Relaxed structures: P4/nmm LaCuOS(102) on P4/nmm AgLaOS(102)

1 cell of LaCuOS(102) on 1 of AgLaOS(102), with [010] along [010]; the film is strained by +4.5% and +2.2% in the plane and −2.4% along its normal. The learned potential PET-MAD placed the film on the substrate, for up to three pairs of terminations. DFT then relaxed up to 6 Å on each side of the interface, with the rest of the substrate held and the rest of the film rigid, and the same atoms of each slab alone.

The interface (12 Ag, 14 Cu, 26 La, 26 O and 26 S atoms), relaxed in r2SCAN+rVV10:
104
Lattice="4.0521 0 0 0 12.118 0 0 0 50.4" pbc="T T F"
O 0.002 4.626 7.1
S 0.002 1.232 7.365
Ag 0.003 10.714 7.396
La 2.024 3.716 7.834
La 0 6.855 7.834
S 2.029 9.266 7.957
Ag 2.027 0.139 8.547
O 2.026 5.942 8.584
Ag 4.051 1.325 10.056
O 0.001 7.306 10.09
S 0.005 3.929 10.398
La 4.05 9.608 10.728
La 2.025 6.397 10.936
S 2.028 12.057 11.21
O 2.026 8.682 11.543
Ag 2.025 2.601 11.572
Ag 0 3.988 13.054
O 0 10.047 13.054
S 0 6.635 13.398
La 0 0.2 13.737
La 2.026 9.132 13.877
S 2.026 2.696 14.216
Ag 2.026 5.343 14.56
O 2.026 11.402 14.56
O 0 0.639 16.066
Ag 0 6.698 16.066
S 0 9.345 16.41
La 0 2.909 16.749
La 2.026 11.842 16.89
S 2.026 5.406 17.229
O 2.026 1.994 17.573
Ag 2.026 8.053 17.573
O 0 3.342 19.089
Ag 4.052 9.402 19.067
S 0 12.064 19.4
La 0.001 5.614 19.773
La 2.026 2.441 19.911
S 2.026 8.114 20.229
Ag 2.025 10.766 20.537
O 2.026 4.699 20.592
Ag 4.05 0.064 22.019
O 0.001 6.052 22.094
S 0 2.7 22.541
La 0.001 8.316 22.736
La 2.027 5.132 22.945
S 2.027 10.855 23.172
Ag 2.022 1.369 23.531
O 2.028 7.413 23.584
Cu 4.046 2.896 25.024
O 0.002 8.795 25.045
S 0.003 5.251 25.515
La 0.002 11.089 25.599
La 2.028 7.889 25.902
S 2.032 1.871 26.019
Cu 2.022 4.235 26.389
O 2.029 10.221 26.461
Cu 0 5.647 27.871
O 0.004 11.654 27.866
La 0.005 1.853 28.402
S 0.002 8.024 28.385
S 2.03 4.625 28.753
La 2.03 10.756 28.757
O 2.03 0.953 29.284
Cu 2.025 6.977 29.251
O 0.005 2.382 30.69
Cu 0.005 8.476 30.716
La 0.006 4.681 31.222
S 0.004 10.849 31.203
La 2.03 1.493 31.571
S 2.03 7.446 31.591
O 2.031 3.798 32.102
Cu 2.03 9.832 32.079
O 0.005 5.213 33.515
Cu 0.005 11.308 33.541
S 0.004 1.563 34.027
La 0.006 7.513 34.046
La 2.03 4.325 34.396
S 2.03 10.278 34.416
Cu 2.03 0.545 34.904
O 2.031 6.629 34.927
O 0.005 8.045 36.34
Cu 0.005 2.022 36.365
S 0.004 4.395 36.852
La 0.006 10.345 36.871
S 2.03 0.992 37.241
La 2.03 7.157 37.221
Cu 2.03 3.377 37.729
O 2.031 9.461 37.752
Cu 0.011 4.847 39.199
O 0.004 10.901 39.159
La 0.003 1.085 39.648
S 0.009 7.189 39.596
La 2.027 9.98 40.03
S 2.038 3.749 40.066
Cu 2.032 6.133 40.527
O 2.03 0.211 40.566
Cu 0.004 7.377 41.937
O 0.004 1.579 42.011
S 0.004 9.93 42.547
La 0 3.913 42.593
La 2.028 0.755 42.771
Cu 2.029 8.746 42.842
S 2.03 6.422 42.852
O 2.033 2.994 43.363

The strained slab of P4/nmm LaCuOS(102) alone (14 Cu, 14 La, 14 O and 14 S atoms), relaxed in r2SCAN+rVV10:
56
Lattice="4.0521 0 0 0 12.118 0 0 0 32" pbc="T T F"
O 0.007 8.841 6.823
S 0.011 5.374 7.344
Cu 0.012 3.052 7.362
La 0.007 11.094 7.432
S 2.038 1.846 7.617
La 2.031 7.917 7.603
O 2.034 10.247 8.181
Cu 2.036 4.49 8.252
O 0.008 11.601 9.643
Cu 0.006 5.732 9.652
S 0.01 8.077 10.148
La 0.008 1.84 10.18
S 2.038 4.613 10.604
La 2.034 10.719 10.558
Cu 2.032 6.958 11.016
O 2.034 0.915 11.053
O 0.009 2.361 12.465
Cu 0.01 8.455 12.491
La 0.01 4.66 12.996
S 0.008 10.829 12.977
La 2.034 1.473 13.346
S 2.034 7.425 13.366
O 2.035 3.777 13.877
Cu 2.034 9.811 13.854
O 0.009 5.193 15.29
Cu 0.01 11.287 15.315
S 0.008 1.543 15.802
La 0.01 7.492 15.821
La 2.034 4.305 16.171
S 2.034 10.257 16.191
Cu 2.034 0.525 16.679
O 2.035 6.609 16.702
Cu 0.01 2.001 18.14
O 0.009 8.025 18.114
S 0.008 4.375 18.627
La 0.01 10.324 18.646
S 2.034 0.971 19.015
La 2.034 7.137 18.995
Cu 2.034 3.357 19.503
O 2.035 9.441 19.526
O 0.008 10.88 20.933
Cu 0.015 4.826 20.973
La 0.007 1.065 21.423
S 0.013 7.169 21.371
S 2.043 3.729 21.841
La 2.032 9.96 21.805
O 2.035 0.19 22.341
Cu 2.036 6.113 22.302
Cu 0.008 7.356 23.712
O 0.008 1.559 23.786
S 0.008 9.91 24.322
La 0.004 3.893 24.368
La 2.032 0.734 24.546
S 2.035 6.402 24.626
Cu 2.034 8.725 24.617
O 2.037 2.974 25.137
